Relaxed structures: I-43d Sc4C3(110) on P4/nmm LaOF(100)

2 cells of Sc4C3(110) on 3 of LaOF(100), with [001] along [011]; the film is strained by −1.3% and −2.3% in the plane and +1.2% along its normal. The learned potential PET-MAD placed the film on the substrate, for up to three pairs of terminations. DFT then relaxed up to 6 Å on each side of the interface, with the rest of the substrate held and the rest of the film rigid, and the same atoms of each slab alone.

The strained slab of I-43d Sc4C3(110) alone (54 C and 72 Sc atoms), relaxed in r2SCAN+rVV10:
126
Lattice="4.0587 5.7971 0 -8.1174 5.7971 0 0 0 36" pbc="T T F"
Sc -2.971 3.065 6.565
Sc -5 8.862 6.565
Sc -5.592 5.106 6.73
Sc 0.496 5.106 6.73
C -1.002 3.595 7.154
C -3.031 9.392 7.154
C -6.004 7.091 7.659
C 0.084 7.091 7.659
C -3.866 4.555 8.019
C 2.222 4.555 8.019
Sc 0.011 0.116 8.301
Sc -2.018 5.913 8.301
Sc 1.005 2.903 8.859
Sc -1.024 8.7 8.859
Sc -1.92 3.057 9.112
Sc -3.949 8.854 9.112
Sc -5.093 6.121 9.437
Sc 0.995 6.121 9.437
C -0.879 4.846 9.917
C -2.908 10.643 9.917
C -0.832 1.383 10.12
C -2.861 7.18 10.12
C -5.849 8.427 10.807
C 0.239 8.427 10.807
Sc -3.059 4.745 11.108
Sc 3.029 4.745 11.108
Sc -7.14 6.721 11.495
Sc -1.052 6.721 11.495
Sc -0.005 3.842 11.621
Sc -2.034 9.639 11.621
Sc -2.081 1.815 12.013
Sc -4.111 7.612 12.013
C -4.827 5.526 12.255
C 1.261 5.526 12.255
C -1.8 4.412 12.871
C -3.829 10.209 12.871
C 0.234 1.888 13.46
C -1.795 7.685 13.46
Sc -4.107 3.279 13.634
Sc 1.981 3.279 13.634
Sc -2.942 5.887 14.14
Sc 3.146 5.887 14.14
Sc -5.987 5.889 14.154
Sc 0.101 5.889 14.154
Sc -1.06 3.276 14.658
Sc -3.09 9.074 14.658
C -4.841 7.688 14.833
C 1.247 7.688 14.833
C -4.849 4.406 15.423
C 1.239 4.406 15.423
C -1.79 5.529 16.044
C -3.82 11.326 16.044
Sc 0.968 1.838 16.215
Sc -1.061 7.635 16.215
Sc -3.085 3.836 16.709
Sc -4.097 6.734 16.731
Sc 1.991 6.734 16.731
Sc -5.114 9.633 16.709
Sc -6.137 4.737 17.228
Sc -0.049 4.737 17.228
C -0.769 2.627 17.404
C -2.798 8.424 17.404
C -5.859 7.31 18.02
C 0.23 7.31 18.02
C -3.824 4.787 18.608
C 2.264 4.787 18.608
Sc -0.048 0.38 18.783
Sc -2.077 6.178 18.783
Sc -1.928 2.99 19.302
Sc 1.117 2.989 19.289
Sc -3.957 8.787 19.302
Sc -0.912 8.786 19.289
Sc -5.119 6.175 19.807
Sc 0.969 6.175 19.807
C -0.783 4.789 19.982
C -2.812 10.586 19.982
C -0.79 1.508 20.572
C -2.82 7.305 20.572
C -5.849 8.427 21.193
C 0.239 8.427 21.193
Sc -3.091 4.737 21.364
Sc 2.997 4.737 21.364
Sc -0.038 3.836 21.88
Sc -7.144 6.734 21.858
Sc -1.055 6.734 21.858
Sc -2.068 9.633 21.88
Sc -2.078 1.839 22.377
Sc -4.108 7.636 22.377
C -4.827 5.526 22.553
C 1.261 5.526 22.553
C -1.8 4.412 23.169
C -3.829 10.209 23.169
C 0.234 1.888 23.757
C -1.795 7.685 23.757
Sc -4.107 3.279 23.932
Sc 1.981 3.279 23.932
Sc -2.942 5.925 24.398
Sc 3.146 5.925 24.398
Sc -5.994 5.881 24.483
Sc 0.094 5.881 24.483
Sc -1.059 3.301 24.916
Sc -3.089 9.098 24.916
C -4.842 7.686 25.153
C 1.246 7.686 25.153
C -4.943 4.328 25.822
C 1.145 4.328 25.822
C -1.68 5.482 26.123
C -3.71 11.279 26.123
Sc 0.938 1.839 26.528
Sc -1.091 7.636 26.528
Sc -3.021 3.922 26.913
Sc -5.05 9.719 26.913
Sc -4.154 6.659 27.098
Sc 1.934 6.659 27.098
Sc -6.315 4.702 27.651
Sc -0.227 4.702 27.651
C -0.962 2.525 27.942
C -2.992 8.322 27.942
C -5.985 7.088 28.31
C 0.103 7.088 28.31
C -2.968 4.87 28.883
C 3.12 4.87 28.883
Sc 0.094 0.962 29.187
Sc -1.936 6.76 29.187
Sc -2.674 2.839 29.434
Sc -4.704 8.636 29.434

The interface (54 C, 27 F, 27 La, 27 O and 72 Sc atoms), relaxed in r2SCAN+rVV10:
207
Lattice="4.0587 5.7971 0 -8.1174 5.7971 0 0 0 56" pbc="T T F"
O 0.004 0.122 7.592
O -4.055 5.92 7.592
O 0.004 5.92 7.592
F 0.007 2.889 7.664
La -6.089 7.093 7.681
La -2.03 7.093 7.681
La 2.029 7.093 7.681
F -4.052 8.686 7.664
F 0.006 8.686 7.664
La -4.059 4.572 9.52
La -0.001 4.572 9.52
La -4.059 10.369 9.52
F -2.029 2.913 9.611
F 2.03 2.913 9.611
O -6.089 5.85 9.589
O -2.031 5.85 9.589
O 2.028 5.85 9.589
F -2.029 8.71 9.611
F -4.058 2.899 11.644
F 0 2.899 11.644
O -4.059 5.788 11.638
O 0 5.788 11.638
F -4.058 8.696 11.644
O -4.059 11.585 11.638
La -6.09 7.045 11.677
La -2.031 7.045 11.677
La 2.028 7.046 11.677
F -2.029 2.899 13.68
F 2.029 2.899 13.68
La -4.059 4.543 13.68
La 0 4.543 13.68
O -6.088 5.797 13.68
O -2.029 5.797 13.68
O 2.029 5.797 13.68
F -2.029 8.696 13.68
La -4.059 10.34 13.68
O 0 0 15.709
F -4.059 2.899 15.709
F 0 2.899 15.709
O -4.059 5.797 15.709
O 0 5.797 15.709
La -6.088 7.052 15.709
La -2.029 7.052 15.709
La 2.029 7.052 15.709
F -4.059 8.696 15.709
F -2.029 2.899 17.738
F 2.029 2.899 17.738
La -4.059 4.543 17.738
La 0 4.543 17.738
O -6.088 5.797 17.738
O -2.029 5.797 17.738
O 2.029 5.797 17.738
F -2.029 8.696 17.738
La -4.059 10.34 17.738
F -0.092 2.882 19.711
F -3.947 8.682 19.706
O -8.09 5.809 19.755
O -4.072 5.785 19.807
O -0.019 5.793 19.792
La -2.031 7.032 19.812
La -6.082 7.071 19.794
La 2.015 7.068 19.78
F -0.032 8.702 19.802
F 2.054 3.151 21.322
La -4.02 10.301 21.652
F -2.104 2.913 21.844
La -0.008 4.479 21.76
La -4.108 4.551 21.819
O 2.088 5.817 21.784
O -6.086 5.843 21.939
O -2.095 5.81 21.917
F -2.015 8.682 21.916
F 0.186 2.345 23.076
F -4.377 8.193 23.288
F 0.071 8.377 23.719
La 2.171 6.853 23.848
O 0.086 5.527 23.871
La -2.029 6.968 24.027
O -4.088 11.185 23.962
O -4.056 5.33 24.233
La -6.31 6.867 24.215
Sc -4.453 9.44 24.929
Sc -2.898 3.725 25.086
Sc 0.317 4.377 25.535
Sc -5.438 4.405 25.712
C -1.172 2.753 25.903
C -2.871 8.563 25.948
C 2.119 3.378 26.384
C -3.936 3.497 26.846
C -6.115 5.99 27.023
C -0.019 5.922 27.159
Sc -3.686 10.405 27.519
Sc 0.301 1.95 27.62
Sc -1.738 4.6 27.576
Sc -4.719 7.612 27.557
Sc 1.35 7.623 27.655
Sc -1.644 7.774 27.722
Sc 1.457 4.577 28.315
Sc -4.654 4.638 28.565
C 3.175 6.045 28.589
C -2.921 6.1 28.634
C -0.773 3.5 29.158
C -2.76 9.389 29.179
C -5.875 8.241 29.573
C 0.218 8.208 29.744
Sc -0.541 6.138 29.935
Sc -6.658 6.165 29.933
Sc -1.59 1.244 30.418
Sc -3.614 7.065 30.433
Sc -4.593 9.92 30.398
Sc -2.544 4.106 30.455
Sc 0.52 3.21 30.899
Sc -1.526 8.992 30.965
C -4.893 5.329 31.113
C 1.195 5.329 31.113
C 0.197 0.646 31.73
C -1.833 6.443 31.73
C -1.838 3.17 32.318
C -3.867 8.967 32.318
Sc -5.614 7.576 32.493
Sc 0.474 7.576 32.493
Sc -6.779 4.968 32.998
Sc -3.734 4.966 33.012
Sc -0.691 4.968 32.998
Sc 2.354 4.966 33.012
Sc -0.543 1.781 33.516
Sc -2.572 7.579 33.516
C 1.209 3.167 33.691
C -0.82 8.964 33.691
C -4.871 6.449 34.281
C 1.217 6.449 34.281
C -1.842 5.326 34.903
C -3.872 11.123 34.903
Sc -2.571 3.22 35.074
Sc -4.6 9.017 35.074
Sc -5.623 4.121 35.589
Sc 0.465 4.121 35.589
Sc -6.636 7.019 35.568
Sc -0.548 7.019 35.568
Sc -3.583 6.118 36.087
Sc 2.505 6.118 36.087
C -0.834 2.431 36.262
C -2.864 8.228 36.262
C -3.862 3.545 36.878
C 2.226 3.545 36.878
C -5.896 6.068 37.467
C 0.192 6.068 37.467
Sc -1.555 4.677 37.642
Sc -3.584 10.475 37.642
Sc -2.72 2.069 38.147
Sc -4.749 7.866 38.147
Sc 0.325 2.067 38.161
Sc -1.704 7.865 38.161
Sc -4.601 4.68 38.665
Sc 1.486 4.68 38.665
C -2.85 6.066 38.84
C 3.238 6.066 38.84
C -0.813 3.55 39.43
C -2.842 9.347 39.43
C -5.901 8.225 40.051
C 0.187 8.225 40.051
Sc -6.63 6.118 40.222
Sc -0.542 6.118 40.222
Sc -1.565 1.222 40.738
Sc -2.577 4.12 40.717
Sc -3.594 7.019 40.738
Sc -4.606 9.918 40.717
Sc 0.475 3.219 41.236
Sc -1.554 9.016 41.236
C -4.893 5.329 41.411
C 1.195 5.329 41.411
C 0.197 0.646 42.027
C -1.833 6.443 42.027
C -1.838 3.17 42.616
C -3.867 8.967 42.616
Sc -5.614 7.576 42.791
Sc 0.474 7.576 42.791
Sc -6.768 4.97 43.237
Sc -0.68 4.97 43.237
Sc -3.717 4.984 43.305
Sc 2.371 4.984 43.305
Sc -0.515 1.731 43.813
Sc -2.544 7.528 43.813
C 1.16 3.203 43.891
C -0.869 9 43.891
C -4.83 6.478 44.588
C 1.258 6.478 44.588
C -1.812 5.355 45.087
C -3.842 11.152 45.087
Sc -2.505 3.221 45.354
Sc -4.535 9.018 45.354
Sc -5.693 4.133 45.709
Sc 0.395 4.133 45.709
Sc -6.671 7.012 46.134
Sc -0.583 7.012 46.134
Sc -3.512 5.978 46.413
Sc 2.576 5.978 46.413
C -0.811 2.397 46.718
C -2.84 8.194 46.718
C -3.912 3.481 47.036
C 2.176 3.481 47.036
C -5.398 6.07 47.7
C 0.69 6.07 47.7
Sc -2.539 2.236 48.187
Sc -4.568 8.034 48.187
Sc -5.43 4.08 48.376
Sc 0.658 4.08 48.376

The strained slab of I-43d Sc4C3(110) alone (54 C and 72 Sc atoms), relaxed in r2SCAN+rVV10:
126
Lattice="4.0587 5.7971 0 -8.1174 5.7971 0 0 0 36" pbc="T T F"
Sc -2.96 2.261 6.516
Sc -4.989 8.06 6.515
Sc -5.58 4.458 6.626
Sc 0.507 4.457 6.625
C -1.057 3.035 7.12
C -3.086 8.832 7.12
C -3.95 3.613 7.792
C 2.138 3.613 7.791
C -5.969 6.214 7.989
C 0.119 6.214 7.987
Sc -1.81 4.836 8.367
Sc -3.839 10.633 8.368
Sc 0.281 2.161 8.69
Sc -1.749 7.958 8.691
Sc -2.695 2.162 9.148
Sc -4.725 7.958 9.147
Sc -4.727 4.894 9.447
Sc 1.361 4.894 9.446
C -2.924 6.235 9.749
C 3.164 6.235 9.749
C -0.912 3.721 10.178
C -2.941 9.518 10.179
C -5.951 8.315 10.911
C 0.137 8.315 10.911
Sc -6.794 6.258 11.044
Sc -0.706 6.258 11.044
Sc -2.668 4.261 11.512
Sc -4.697 10.058 11.512
Sc -1.66 1.339 11.626
Sc -3.689 7.136 11.625
Sc 0.37 3.357 11.979
Sc -1.66 9.154 11.98
C -4.994 5.444 12.226
C 1.094 5.444 12.226
C 0.096 0.761 12.843
C -1.933 6.558 12.843
C -1.938 3.284 13.431
C -3.968 9.081 13.431
Sc -5.715 7.69 13.606
Sc 0.373 7.69 13.606
Sc -6.88 5.082 14.111
Sc -3.835 5.08 14.125
Sc -0.792 5.082 14.111
Sc 2.253 5.08 14.125
Sc -0.644 1.896 14.629
Sc -2.673 7.693 14.629
C 1.108 3.281 14.804
C -0.921 9.079 14.804
C -4.972 6.563 15.394
C 1.116 6.563 15.394
C -1.943 5.441 16.016
C -3.972 11.238 16.016
Sc -2.672 3.334 16.187
Sc -4.701 9.131 16.187
Sc -5.724 4.235 16.703
Sc 0.364 4.235 16.703
Sc -6.736 7.133 16.681
Sc -0.648 7.133 16.681
Sc -3.684 6.232 17.2
Sc 2.404 6.232 17.2
C -0.935 2.545 17.375
C -2.965 8.342 17.375
C -3.963 3.659 17.992
C 2.125 3.659 17.992
C -5.997 6.183 18.58
C 0.091 6.183 18.58
Sc -1.656 4.792 18.755
Sc -3.685 10.589 18.755
Sc -2.821 2.183 19.26
Sc 0.224 2.182 19.274
Sc -4.85 7.981 19.26
Sc -1.805 7.979 19.274
Sc -4.702 4.794 19.778
Sc 1.386 4.794 19.778
C -2.951 6.18 19.953
C 3.137 6.18 19.953
C -0.914 3.664 20.543
C -2.943 9.461 20.543
C -6.002 8.339 21.165
C 0.086 8.339 21.165
Sc -6.731 6.233 21.336
Sc -0.643 6.233 21.336
Sc -2.678 4.235 21.83
Sc -4.707 10.032 21.83
Sc -1.666 1.336 21.851
Sc -3.695 7.133 21.851
Sc 0.374 3.334 22.349
Sc -1.655 9.131 22.349
C -4.994 5.444 22.524
C 1.094 5.444 22.524
C 0.096 0.761 23.14
C -1.933 6.558 23.14
C -1.938 3.284 23.729
C -3.968 9.081 23.729
Sc -5.715 7.69 23.904
Sc 0.373 7.69 23.904
Sc -6.869 5.085 24.35
Sc -3.818 5.098 24.418
Sc -0.781 5.085 24.35
Sc 2.27 5.098 24.418
Sc -0.616 1.845 24.926
Sc -2.645 7.642 24.926
C 1.059 3.317 25.004
C -0.97 9.114 25.004
C -4.931 6.593 25.701
C 1.157 6.593 25.701
C -1.913 5.469 26.201
C -3.943 11.267 26.201
Sc -2.606 3.336 26.467
Sc -4.635 9.133 26.467
Sc -5.794 4.248 26.822
Sc 0.294 4.248 26.822
Sc -6.772 7.126 27.248
Sc -0.684 7.126 27.248
Sc -3.613 6.092 27.526
Sc 2.475 6.092 27.526
C -0.911 2.511 27.831
C -2.941 8.308 27.831
C -4.013 3.596 28.149
C 2.075 3.596 28.149
C -5.499 6.184 28.813
C 0.589 6.184 28.813
Sc -2.64 2.351 29.3
Sc -4.669 8.148 29.3
Sc -5.531 4.194 29.489
Sc 0.557 4.194 29.489
